Relaxed point defects in Si2AlTe (P-3m1)

Each is one defect in a periodic cell, named by the atoms that it adds and removes. Nearby atoms may have rearranged, and its site needn't be the most stable one. Unless it was free, the lattice is the bulk crystal's, which may come from another functional.

One interstitial Te atom (Al14Si28Te15, charge -4), loosely relaxed in r2SCAN+rVV10:
57
Lattice="7.8942 6.8366 0 -1.9735 10.2548 0 0 0 14.9569" pbc="T T T"
Si 2.619 10.664 0.858
Si 3.74 6.899 1.065
Si 6.01 10.171 1.091
Si 4.039 13.911 1.065
Si 2.013 3.465 1.16
Si -0.236 6.818 1.234
Si 7.766 6.797 1.213
Si 5.706 5.888 1.81
Si 4.077 9.111 1.827
Si 5.809 12.38 1.837
Si 2.173 12.778 1.763
Si 0.099 2.248 1.878
Si 1.837 5.766 1.87
Te 0.701 10.085 2.306
Si -1.444 8.297 2.76
Al 6.342 5.554 4.177
Al 1.955 12.46 4.177
Al 5.991 13.033 4.205
Al 0.034 2.334 4.323
Al 2.039 5.755 4.293
Al 3.996 9.179 4.262
Al -0.246 9.018 4.745
Te 4.094 4.576 5.434
Te -0.01 4.675 5.525
Te 5.964 7.945 5.538
Te 4.041 11.501 5.468
Te 2.069 8.019 5.654
Te 0.013 11.515 5.761
Te 5.867 14.768 6.35
Te 1.922 5.682 9.204
Te 5.852 5.7 9.228
Te -0.011 9.178 9.224
Te 5.933 12.515 9.206
Te -0.036 2.261 9.263
Te 3.904 9.091 9.257
Te 1.954 12.524 9.279
Al 3.999 11.388 10.544
Al 5.917 14.825 10.512
Al -0.023 4.552 10.604
Al 3.899 4.573 10.575
Al 5.896 7.944 10.602
Al 1.902 7.956 10.569
Al -0.028 11.407 10.627
Si 4.019 11.456 12.932
Si 5.923 14.855 12.932
Si 0.01 4.616 13.014
Si 3.925 4.604 12.985
Si 1.907 8.005 12.978
Si 5.942 7.975 13.004
Si -0.02 11.434 13.047
Si 2.043 10.317 13.605
Si 3.91 6.892 13.701
Si 5.964 10.251 13.705
Si 3.972 13.75 13.699
Si 1.982 3.469 13.768
Si -0.061 6.897 13.815
Si -1.965 10.24 13.803

One interstitial Te atom (Al14Si28Te15, charge +1, atomic moments summing to 1.6 μB), loosely relaxed in r2SCAN+rVV10:
57
Lattice="7.8942 6.8366 0 -1.9735 10.2548 0 0 0 14.9569" pbc="T T T"
Si 1.972 10.276 1.127
Si 5.904 10.262 1.142
Si 3.949 13.675 1.143
Si 1.968 3.437 1.189
Si 0.011 6.839 1.191
Si 3.929 6.83 1.2
Si 7.892 6.842 1.17
Si -0.002 2.292 1.864
Si 5.924 5.688 1.871
Si 0.025 9.122 1.86
Si 3.933 9.127 1.864
Si 1.993 12.547 1.863
Si 5.932 12.521 1.866
Si 1.978 5.694 1.962
Al 0.01 2.356 4.266
Al 5.881 5.704 4.27
Al 0.049 9.125 4.262
Al 3.787 9.216 4.268
Al 5.948 12.403 4.272
Al 2.112 12.667 4.272
Al 1.977 5.731 4.392
Te 5.841 8.062 5.444
Te 5.935 14.753 5.446
Te 0.097 11.472 5.456
Te 0.021 4.555 5.703
Te 3.979 4.615 5.705
Te 1.949 8.027 5.707
Te 3.958 11.429 5.673
Te 7.892 6.841 7.474
Te 3.973 9.069 9.242
Te 1.942 12.482 9.245
Te 5.901 12.541 9.244
Te 1.962 5.665 9.275
Te -0.016 2.344 9.504
Te 5.825 5.624 9.494
Te 0.082 9.032 9.5
Al 3.946 11.365 10.556
Al 3.809 4.429 10.678
Al -0.027 4.694 10.678
Al 2.134 7.879 10.679
Al 5.871 7.97 10.688
Al 0.039 11.39 10.677
Al 5.914 14.74 10.681
Si 3.944 11.4 12.986
Si 3.93 4.549 13.086
Si -0.01 4.573 13.084
Si 1.988 7.969 13.083
Si 5.896 7.973 13.089
Si -0.003 11.407 13.076
Si 5.924 14.803 13.084
Si 1.992 10.266 13.749
Si 1.973 3.42 13.805
Si 0.018 6.832 13.808
Si 3.948 6.819 13.822
Si -1.97 10.253 13.778
Si 5.91 10.256 13.759
Si 3.954 13.657 13.759

One interstitial Te atom (Al14Si28Te15, charge -1, atomic moments summing to 0.4 μB), loosely relaxed in r2SCAN+rVV10:
57
Lattice="7.8942 6.8366 0 -1.9735 10.2548 0 0 0 14.9569" pbc="T T T"
Si 0.038 6.861 1.089
Si 3.988 6.863 1.077
Si -1.945 10.274 1.088
Si 5.965 10.286 1.108
Si 3.998 13.701 1.093
Si 2.033 3.491 1.217
Si 2.065 10.257 1.208
Si 0.053 2.297 1.848
Si 5.963 5.719 1.842
Si 0.05 9.13 1.848
Si 5.98 12.56 1.846
Si 2.033 5.769 1.894
Si 4.048 9.107 1.896
Si 2.053 12.561 1.887
Al 0.057 2.313 4.275
Al 5.986 5.746 4.261
Al 2.049 5.791 4.307
Al 0.054 9.147 4.278
Al 4.043 9.123 4.31
Al 2.078 12.587 4.308
Al 6.008 12.572 4.267
Te 0.091 4.602 5.592
Te 4.029 4.635 5.592
Te 6.014 7.993 5.629
Te 2.045 8.05 5.642
Te 0.084 11.44 5.574
Te 4.069 11.41 5.583
Te 5.981 14.842 5.594
Te 2.416 12.816 8.532
Te -0.162 2.296 9.033
Te -0.083 8.96 8.981
Te 3.797 9.115 9.193
Te 1.993 5.666 9.259
Te 5.889 5.765 9.266
Te 5.964 12.406 9.28
Al 3.946 4.369 10.439
Al 3.757 11.451 10.418
Al 5.9 14.731 10.446
Al 0.082 4.446 10.538
Al 1.851 8.004 10.508
Al 5.826 8.07 10.489
Al -1.212 10.685 10.706
Te 0.98 11.944 11.1
Si 3.983 4.575 12.912
Si 5.93 8.032 12.926
Si 3.978 11.42 12.903
Si 5.952 14.805 12.904
Si 0.059 4.534 12.977
Si 1.973 8.013 12.954
Si 0.06 11.425 13.423
Si 0.039 6.833 13.693
Si 3.975 6.854 13.668
Si 5.958 10.288 13.709
Si 3.989 13.684 13.694
Si 5.916 17.084 13.663
Si 2.086 10.238 13.839
Si 2.044 3.501 13.854

Al in place of one Te atom (Al15Si28Te13, charge -1), loosely relaxed in r2SCAN+rVV10:
56
Lattice="7.8942 6.8366 0 -1.9735 10.2548 0 0 0 14.9569" pbc="T T T"
Si 7.89 6.852 1.148
Si 5.92 10.261 1.141
Si 1.967 3.417 1.15
Si 3.931 6.834 1.169
Si -0.013 6.861 1.191
Si 1.986 10.256 1.184
Si 3.94 13.682 1.168
Si 0.005 2.283 1.908
Si 1.966 5.69 1.916
Si 5.929 5.707 1.908
Si 0.007 9.138 1.93
Si 3.972 9.109 1.919
Si 1.978 12.533 1.921
Si 5.925 12.531 1.915
Al -0.002 2.301 4.339
Al 1.963 5.716 4.343
Al 5.927 5.73 4.337
Al 3.965 9.136 4.346
Al 5.923 12.547 4.345
Al 0.003 9.161 4.355
Al 1.97 12.554 4.351
Te 0.006 4.57 5.686
Te 3.957 4.59 5.654
Te 1.985 8.004 5.654
Te 5.939 8.001 5.686
Te -0.002 11.436 5.699
Te 3.953 11.417 5.669
Te 5.93 14.835 5.656
Te 2.014 5.688 9.247
Te -0.028 9.023 9.248
Te 5.858 5.629 9.254
Te 3.883 9.094 9.259
Te 2 12.468 9.258
Te 5.918 12.547 9.28
Al -0.002 2.257 9.881
Al 5.857 7.917 10.522
Al 3.92 4.478 10.572
Al 0.027 4.602 10.568
Al 1.949 7.937 10.576
Al 0.041 11.314 10.551
Al 3.984 11.362 10.571
Al 5.879 14.817 10.578
Si 3.929 4.547 13.014
Si 0.001 4.598 13.021
Si 1.959 7.979 13.021
Si 5.892 7.967 12.993
Si 0.026 11.371 13.01
Si 3.947 11.395 13.012
Si 5.909 14.827 13.02
Si 0.004 0.013 13.748
Si 5.936 10.25 13.739
Si 1.969 3.401 13.751
Si 3.94 6.824 13.77
Si -0.002 6.85 13.797
Si 1.992 10.248 13.791
Si 3.949 13.671 13.764

Al in place of one Te atom (Al15Si28Te13, charge -3), loosely relaxed in r2SCAN+rVV10:
56
Lattice="7.8942 6.8366 0 -1.9735 10.2548 0 0 0 14.9569" pbc="T T T"
Si -0.014 6.855 1.146
Si 3.937 6.863 1.147
Si 1.954 3.445 1.182
Si 7.882 6.866 1.186
Si 1.956 10.281 1.154
Si 5.912 10.277 1.192
Si 3.94 13.71 1.163
Si 1.974 5.726 1.926
Si 5.918 5.727 1.938
Si 0.002 9.129 1.924
Si 3.94 9.133 1.928
Si 1.978 12.558 1.914
Si 5.92 12.563 1.925
Si 0 2.298 1.971
Al 2.001 12.583 4.335
Al 5.924 12.606 4.343
Al 0.008 2.334 4.403
Al 1.975 5.769 4.357
Al 5.92 5.775 4.366
Al 3.962 9.15 4.351
Al 0.028 9.179 4.352
Te 0.003 4.643 5.692
Te 3.957 4.613 5.675
Te 1.996 8.04 5.709
Te 5.932 8.043 5.744
Te 3.97 11.447 5.673
Te 0.055 11.457 5.694
Te 5.941 14.878 5.678
Al 0 2.172 8.711
Te 0.004 9.113 9.349
Te 1.892 5.609 9.38
Te 5.871 5.706 9.374
Te 3.988 9.041 9.406
Te 1.915 12.424 9.385
Te 5.962 12.473 9.413
Al 1.53 1.346 10.513
Al -0.015 3.975 10.537
Al 6.364 8.191 10.526
Al 3.92 4.49 10.572
Al 1.961 7.918 10.581
Al 3.944 11.356 10.598
Al 5.91 14.8 10.566
Si -0.025 4.543 12.966
Si 3.912 4.562 13.021
Si 1.948 7.986 13.02
Si 5.925 8.005 12.972
Si -0.036 11.419 12.972
Si 3.939 11.398 13.042
Si 5.905 14.849 13.019
Si -0.013 6.819 13.742
Si 3.959 6.856 13.741
Si -0.005 0.032 13.791
Si 1.945 3.418 13.787
Si 1.946 10.275 13.754
Si 5.93 10.251 13.798
Si 3.941 13.689 13.765

Al in place of one Te atom (Al15Si28Te13, charge -2, atomic moments summing to 0.4 μB), relaxed in r2SCAN+rVV10:
56
Lattice="7.8942 6.8366 0 -1.9735 10.2548 0 0 0 14.9569" pbc="T T T"
Si -0.011 6.843 1.146
Si -0.005 0.025 1.164
Si 1.966 3.441 1.177
Si 3.944 6.858 1.155
Si 1.96 10.272 1.16
Si 5.905 10.276 1.216
Si 3.941 13.7 1.163
Si 0.006 2.293 1.946
Si 1.98 5.719 1.921
Si 5.928 5.719 1.924
Si 0.001 9.12 1.911
Si 3.937 9.123 1.936
Si 1.982 12.55 1.914
Si 5.922 12.56 1.933
Al 0.017 9.151 4.344
Al 2.007 12.582 4.336
Al 0.009 2.319 4.376
Al 1.982 5.758 4.353
Al 5.928 5.756 4.355
Al 3.946 9.147 4.357
Al 5.921 12.592 4.356
Te 0.012 4.618 5.676
Te 3.962 4.608 5.673
Te 1.985 8.026 5.709
Te 5.928 8.032 5.709
Te 0.052 11.439 5.661
Te 3.965 11.436 5.682
Te 5.938 14.865 5.687
Al 0.019 2.114 8.688
Te 1.981 12.529 9.322
Te 1.829 5.535 9.396
Te 5.941 5.826 9.398
Te 3.902 9.039 9.354
Te 0 9.168 9.37
Te 5.951 12.446 9.387
Al -0.294 11.66 10.523
Al -0.098 3.936 10.594
Al 3.954 4.574 10.578
Al 1.916 7.887 10.601
Al 6.225 8.336 10.559
Al 3.916 11.352 10.595
Al 5.922 14.792 10.579
Si -0.031 4.525 13
Si 3.929 4.57 13.023
Si 1.952 7.976 13.032
Si 5.917 8.02 12.995
Si -0.008 11.419 12.976
Si 3.94 11.394 13.039
Si 5.908 14.837 13.019
Si -0.013 6.814 13.744
Si 0.003 0.032 13.766
Si 1.963 3.417 13.783
Si 3.961 6.854 13.751
Si 1.957 10.266 13.761
Si 5.92 10.256 13.829
Si 3.947 13.684 13.767

Si in place of one Al atom (Al13Si29Te14, charge -1), loosely relaxed in r2SCAN+rVV10:
56
Lattice="7.8942 6.8366 0 -1.9735 10.2548 0 0 0 14.9569" pbc="T T T"
Si 5.905 10.268 1.095
Si 0.002 0.009 1.216
Si 1.984 3.419 1.237
Si -0.006 6.84 1.181
Si 3.953 6.844 1.18
Si 1.969 10.261 1.192
Si 3.959 13.679 1.184
Si -0.021 2.299 1.942
Si 1.99 5.706 1.925
Si 5.933 5.699 1.933
Si 0.014 9.106 1.942
Si 3.97 9.12 1.923
Si 5.935 12.52 1.916
Si 2.013 12.532 1.965
Si 6.774 9.763 3.945
Al 2.002 5.733 4.353
Al 5.996 5.706 4.367
Al 0.023 9.197 4.375
Al 4.1 9.211 4.368
Al 5.914 12.367 4.36
Al 1.953 12.516 4.408
Te 2.013 8.026 5.618
Te -0.051 11.462 5.556
Te 5.985 14.747 5.611
Te 0.091 4.483 5.658
Te 3.997 4.604 5.656
Te 6.029 7.975 5.707
Te 3.918 11.417 5.779
Te -0.01 2.25 9.293
Te 5.906 5.649 9.284
Te 1.974 5.679 9.275
Te 0 9.095 9.282
Te 3.941 9.08 9.285
Te 1.949 12.509 9.261
Te 5.925 12.511 9.302
Al 0.02 4.531 10.609
Al 3.933 4.515 10.615
Al 5.92 7.934 10.602
Al 1.971 7.951 10.611
Al 0.001 11.371 10.614
Al 3.93 11.377 10.585
Al 5.93 14.801 10.615
Si 0.005 4.56 13.032
Si 1.97 7.978 13.041
Si 5.916 7.97 13.023
Si -0.003 11.396 13.047
Si 3.923 11.41 13.007
Si 5.914 14.828 13.047
Si 3.929 4.549 13.052
Si 5.912 10.26 13.714
Si 0.007 0.013 13.809
Si 1.97 3.404 13.826
Si 0.005 6.833 13.787
Si 3.955 6.83 13.784
Si 1.984 10.255 13.795
Si 3.955 13.673 13.788

Si in place of one Te atom (Al14Si29Te13, charge -2), relaxed in r2SCAN+rVV10:
56
Lattice="7.8942 6.8366 0 -1.9735 10.2548 0 0 0 14.9569" pbc="T T T"
Si 1.955 3.429 1.17
Si -0.013 6.841 1.154
Si 3.938 6.85 1.156
Si 7.882 6.853 1.173
Si 1.957 10.27 1.162
Si 5.91 10.265 1.172
Si 3.934 13.691 1.175
Si -0.002 2.286 1.947
Si 1.975 5.706 1.919
Si 5.92 5.712 1.931
Si -0.001 9.117 1.917
Si 3.944 9.122 1.92
Si 1.97 12.543 1.922
Si 5.92 12.541 1.923
Al 1.966 5.738 4.349
Al 3.955 9.141 4.348
Al 0.005 9.156 4.346
Al 1.977 12.565 4.347
Al 5.923 12.567 4.348
Al -0.002 2.31 4.38
Al 5.917 5.745 4.359
Te 0.006 4.603 5.687
Te 3.948 4.596 5.673
Te 1.982 8.02 5.681
Te 5.921 8.016 5.711
Te 0.024 11.43 5.688
Te 3.955 11.426 5.674
Te 5.931 14.848 5.671
Si -0.016 2.242 9.137
Te 5.898 5.693 9.349
Te -0.006 9.118 9.347
Te 1.922 12.485 9.343
Te 1.925 5.656 9.352
Te 3.96 9.066 9.354
Te 5.927 12.489 9.359
Al -0.009 4.186 10.521
Al 6.206 8.112 10.52
Al -0.306 11.538 10.518
Al 3.932 4.529 10.59
Al 1.967 7.949 10.605
Al 3.924 11.368 10.595
Al 5.916 14.786 10.592
Si -0.023 4.552 12.971
Si 3.917 4.56 13.032
Si 1.954 7.984 13.036
Si 5.91 7.989 12.973
Si -0.026 11.405 12.976
Si 3.934 11.398 13.036
Si 5.902 14.832 13.033
Si 1.948 3.411 13.774
Si -0.01 6.822 13.754
Si 3.954 6.847 13.756
Si 7.886 6.858 13.777
Si 5.926 10.248 13.776
Si 1.954 10.268 13.764
Si 3.939 13.679 13.779

Si in place of one Te atom (Al14Si29Te13, charge -1, atomic moments summing to 0.3 μB), loosely relaxed in r2SCAN+rVV10:
56
Lattice="7.8942 6.8366 0 -1.9735 10.2548 0 0 0 14.9569" pbc="T T T"
Si 1.96 3.427 1.165
Si -0.014 6.846 1.163
Si 3.938 6.85 1.16
Si 7.886 6.852 1.164
Si 1.963 10.267 1.166
Si 5.912 10.266 1.159
Si 3.934 13.689 1.178
Si -0.002 2.286 1.923
Si 1.972 5.703 1.913
Si 5.922 5.714 1.921
Si 0.002 9.124 1.918
Si 3.953 9.122 1.917
Si 1.97 12.539 1.923
Si 5.921 12.538 1.92
Al 1.968 5.728 4.346
Al 3.959 9.145 4.35
Al -0.005 2.307 4.356
Al 5.923 5.737 4.353
Al 0.001 9.158 4.351
Al 1.969 12.563 4.354
Al 5.92 12.556 4.352
Te 0.009 4.585 5.684
Te 3.951 4.595 5.667
Te 1.982 8.014 5.664
Te 5.93 8.011 5.696
Te 0.002 11.435 5.692
Te 3.949 11.424 5.676
Te 5.931 14.842 5.667
Te 1.967 5.684 9.286
Te 5.887 5.651 9.288
Te -0.017 9.081 9.29
Te 3.913 9.087 9.299
Te 1.967 12.503 9.284
Te 5.898 12.518 9.3
Si -0.019 2.257 9.583
Al -0.002 4.434 10.538
Al 5.997 7.994 10.525
Al -0.106 11.427 10.537
Al 3.925 4.524 10.585
Al 1.954 7.95 10.594
Al 3.936 11.371 10.587
Al 5.905 14.794 10.586
Si -0.016 4.569 12.999
Si 3.921 4.56 13.025
Si 1.953 7.986 13.027
Si 5.904 7.982 12.991
Si -0.012 11.397 12.998
Si 3.935 11.403 13.026
Si 5.898 14.829 13.025
Si 1.957 3.411 13.765
Si -0.011 6.838 13.763
Si 3.944 6.841 13.757
Si 7.889 6.852 13.764
Si 1.967 10.263 13.769
Si 5.924 10.253 13.758
Si 3.938 13.679 13.777

Te in place of one Al atom (Al13Si28Te15, charge +1), loosely relaxed in r2SCAN+rVV10:
56
Lattice="7.8942 6.8366 0 -1.9735 10.2548 0 0 0 14.9569" pbc="T T T"
Si 5.917 16.922 1.059
Si 1.989 3.403 1.15
Si -0.007 6.789 1.18
Si 3.896 6.785 1.215
Si 1.96 10.235 1.159
Si 5.882 10.255 1.156
Si 3.966 13.621 1.198
Si -0.005 2.12 1.552
Si 5.907 5.656 1.89
Si 0.022 9.067 1.911
Si 3.939 9.088 1.897
Si 1.987 12.503 1.917
Si 1.927 5.646 2.024
Si 5.961 12.503 2.028
Te 0.076 2.515 4.054
Al 5.935 5.803 4.302
Al 0.015 9.187 4.341
Al 3.909 9.322 4.303
Al 2.063 12.701 4.34
Al 1.859 5.793 4.501
Al 6.035 12.648 4.508
Te 5.948 8.162 5.577
Te 3.975 4.723 5.681
Te 2.038 8.161 5.697
Te 0.087 11.508 5.656
Te 3.96 11.535 5.723
Te 5.907 15.013 5.696
Te 0.009 5.059 6.194
Te -0.029 2.201 9.3
Te 1.99 5.637 9.319
Te 5.896 5.636 9.29
Te 3.938 9.037 9.28
Te -0.005 9.051 9.274
Te 1.954 12.472 9.281
Te 5.88 12.463 9.285
Al -0.011 4.498 10.58
Al 3.956 4.486 10.624
Al 1.967 7.923 10.607
Al 5.898 7.905 10.625
Al -0.009 11.33 10.59
Al 3.928 11.321 10.594
Al 5.913 14.739 10.567
Si -0.011 4.522 13.013
Si 1.952 7.939 13.041
Si -0.014 11.35 13.017
Si 3.925 11.354 13.032
Si 5.915 14.735 12.988
Si 3.954 4.514 13.058
Si 5.886 7.926 13.06
Si 1.972 3.375 13.745
Si 5.919 17.004 13.689
Si -0.001 6.785 13.778
Si 3.918 6.787 13.81
Si 1.964 10.216 13.769
Si 5.923 10.22 13.752
Si 3.967 13.619 13.794

Te in place of one Al atom (Al13Si28Te15, charge -1), relaxed in r2SCAN+rVV10:
56
Lattice="7.8942 6.8366 0 -1.9735 10.2548 0 0 0 14.9569" pbc="T T T"
Si 5.922 17.044 1.003
Si 2.024 3.456 1.118
Si 3.942 6.833 1.206
Si 0.002 6.852 1.177
Si 1.995 10.249 1.189
Si 5.926 10.28 1.171
Si 3.983 13.693 1.228
Si 0.062 2.231 1.592
Si 5.957 5.74 1.942
Si -0.013 9.145 1.897
Si 1.999 12.531 1.902
Si 1.961 5.694 1.966
Si 3.994 9.109 1.964
Si 5.972 12.541 1.997
Te -0.088 1.702 4.092
Al -0.113 9.28 4.335
Al 2.017 12.619 4.325
Al 1.855 5.682 4.423
Al 5.985 6.001 4.395
Al 3.958 9.164 4.422
Al 6.071 12.583 4.466
Te 3.979 4.644 5.537
Te 1.887 8.067 5.53
Te 3.987 11.491 5.642
Te 5.88 14.943 5.678
Te 0.208 11.461 5.812
Te 0.021 4.749 5.961
Te 5.523 7.959 6.119
Te 5.9 12.476 9.233
Te -0.012 2.241 9.304
Te 1.979 5.678 9.28
Te 5.894 5.665 9.269
Te -0.011 9.073 9.278
Te 3.894 9.103 9.307
Te 1.971 12.521 9.277
Al -0.002 4.543 10.581
Al 3.95 4.538 10.611
Al 1.954 7.938 10.62
Al 5.889 7.95 10.592
Al 0.014 11.358 10.591
Al 3.945 11.384 10.611
Al 5.901 14.744 10.553
Si 0.003 4.556 13.014
Si 3.975 4.553 13.036
Si 1.97 7.963 13.045
Si 5.901 7.97 13.017
Si 0.018 11.377 13.011
Si 3.947 11.396 13.043
Si 5.919 14.761 12.968
Si 5.927 17.038 13.646
Si 2.001 3.409 13.732
Si 0.007 6.823 13.78
Si 3.952 6.824 13.805
Si 1.997 10.235 13.791
Si 5.936 10.248 13.77
Si 3.976 13.664 13.816

Te in place of one Al atom (Al13Si28Te15, charge -3), loosely relaxed in r2SCAN+rVV10:
56
Lattice="7.8942 6.8366 0 -1.9735 10.2548 0 0 0 14.9569" pbc="T T T"
Si 5.885 17.059 1.026
Si 5.86 10.294 1.051
Si 1.984 3.439 1.151
Si 3.927 6.846 1.201
Si -0.016 6.869 1.196
Si 1.961 10.248 1.165
Si 3.946 13.689 1.234
Si -0.037 2.273 1.543
Si -0.031 9.171 1.914
Si 1.971 12.512 1.93
Si 1.955 5.696 1.969
Si 5.932 5.729 1.958
Si 3.961 9.125 1.961
Si 5.949 12.523 1.953
Te 7.117 8.725 3.906
Al 1.937 5.687 4.436
Al 6.062 6.149 4.397
Al 4.356 9.074 4.415
Al 0.03 9.322 4.371
Al 1.966 12.489 4.372
Al 6.094 12.546 4.422
Te 4.077 4.586 5.456
Te 2.054 8.089 5.455
Te 4.058 11.427 5.593
Te 5.951 14.933 5.56
Te 0.157 11.443 5.83
Te 0.074 4.735 5.92
Te 5.541 7.774 6.466
Te 5.863 12.504 9.229
Te 1.897 12.558 9.223
Te -0.062 2.284 9.3
Te 5.851 5.649 9.28
Te 1.948 5.703 9.266
Te -0.074 9.094 9.272
Te 3.832 9.136 9.295
Al 3.906 4.536 10.624
Al -0.031 4.58 10.584
Al 1.899 7.966 10.612
Al 5.835 7.96 10.565
Al -0.034 11.39 10.576
Al 3.861 11.428 10.573
Al 5.858 14.756 10.585
Si -0.028 4.585 13.009
Si 3.932 4.567 13.039
Si 1.935 7.98 13.03
Si 5.862 7.981 12.986
Si -0.02 11.401 12.997
Si 3.876 11.435 12.982
Si 5.882 14.777 12.995
Si 5.865 10.285 13.678
Si 5.894 17.063 13.663
Si 1.962 3.424 13.759
Si -0.017 6.845 13.8
Si 3.916 6.84 13.802
Si 1.957 10.255 13.77
Si 3.932 13.675 13.827

Te in place of one Al atom (Al13Si28Te15, charge -2, atomic moments summing to 0.5 μB), loosely relaxed in r2SCAN+rVV10:
56
Lattice="7.8942 6.8366 0 -1.9735 10.2548 0 0 0 14.9569" pbc="T T T"
Si 5.904 17.052 1.03
Si 2.016 3.459 1.132
Si 5.904 10.285 1.073
Si -0.007 6.85 1.181
Si 3.942 6.838 1.204
Si 1.996 10.241 1.19
Si 3.968 13.695 1.223
Si 0.03 2.265 1.558
Si -0.012 9.145 1.891
Si 1.994 12.523 1.897
Si 1.964 5.703 1.977
Si 5.94 5.729 1.966
Si 4.011 9.106 1.974
Si 5.958 12.52 1.964
Te 7.199 8.722 3.931
Al -0.021 9.256 4.327
Al 1.946 12.552 4.32
Al 1.88 5.712 4.445
Al 6.016 6.115 4.416
Al 6.033 12.556 4.433
Al 4.259 9.098 4.463
Te 4.009 4.605 5.488
Te 1.991 8.118 5.51
Te -0.02 11.506 5.641
Te 3.966 11.453 5.62
Te 5.913 14.933 5.589
Te 0.014 4.764 5.939
Te 5.502 7.804 6.424
Te 1.91 12.539 9.235
Te 5.868 12.496 9.226
Te -0.045 2.261 9.303
Te 1.954 5.702 9.257
Te 5.865 5.651 9.277
Te -0.054 9.097 9.27
Te 3.852 9.135 9.323
Al 3.91 4.538 10.606
Al -0.024 4.568 10.566
Al 1.911 7.958 10.615
Al 5.854 7.952 10.576
Al -0.019 11.378 10.596
Al 3.882 11.427 10.592
Al 5.876 14.755 10.568
Si -0.015 4.576 12.994
Si 3.948 4.567 13.026
Si 1.947 7.974 13.036
Si 5.879 7.975 12.998
Si -0.003 11.394 13.021
Si 3.9 11.429 13.006
Si 5.899 14.776 12.981
Si 1.979 3.429 13.744
Si 5.891 10.276 13.693
Si 5.908 17.054 13.666
Si -0.008 6.833 13.786
Si 3.929 6.836 13.801
Si 1.98 10.244 13.79
Si 3.95 13.68 13.816

Te in place of one Si atom (Al14Si27Te15, charge -1, atomic moments summing to 0.2 μB), relaxed in r2SCAN+rVV10:
56
Lattice="7.8942 6.8366 0 -1.9735 10.2548 0 0 0 14.9569" pbc="T T T"
Si 5.906 16.66 1.018
Si 2.282 3.516 1.13
Si 5.587 10.43 1.13
Si 0.028 6.793 1.179
Si 3.944 6.882 1.162
Si 1.907 10.235 1.179
Si 3.966 13.684 1.179
Te 0.01 2.288 1.856
Si 2.037 5.73 1.926
Si 5.864 5.682 1.918
Si 0.008 9.051 1.927
Si 3.856 9.118 1.946
Si 2.068 12.49 1.934
Si 5.928 12.616 1.941
Al 5.922 5.863 4.339
Al -0.009 9.268 4.348
Al 2.004 5.871 4.352
Al 3.929 9.285 4.356
Al 1.991 12.713 4.351
Al 5.923 12.708 4.366
Al 0.03 2.532 4.489
Te 3.967 4.734 5.7
Te 0.024 4.805 5.747
Te 1.975 8.157 5.695
Te 5.933 8.157 5.66
Te 0.033 11.559 5.683
Te 3.961 11.563 5.686
Te 5.919 14.99 5.694
Te -0.016 2.161 9.302
Te 1.952 5.563 9.312
Te 5.907 5.579 9.283
Te -0.006 8.984 9.282
Te 3.933 8.978 9.278
Te 1.952 12.419 9.268
Te 5.913 12.372 9.271
Al -0.011 4.427 10.649
Al 3.954 4.437 10.609
Al 1.969 7.854 10.615
Al 5.911 7.858 10.62
Al 0 11.269 10.608
Al 3.922 11.269 10.601
Al 5.915 14.655 10.578
Si 3.957 4.523 13.033
Si 1.962 7.934 13.036
Si 5.91 7.943 13.046
Si -0.006 11.346 13.038
Si 3.914 11.361 13.032
Si 5.917 14.734 13.002
Si -0.01 4.501 13.08
Si 5.92 17.019 13.696
Si 2.006 3.376 13.763
Si 0.011 6.793 13.782
Si 3.948 6.805 13.768
Si 1.967 10.208 13.786
Si 5.887 10.231 13.774
Si 3.957 13.636 13.783
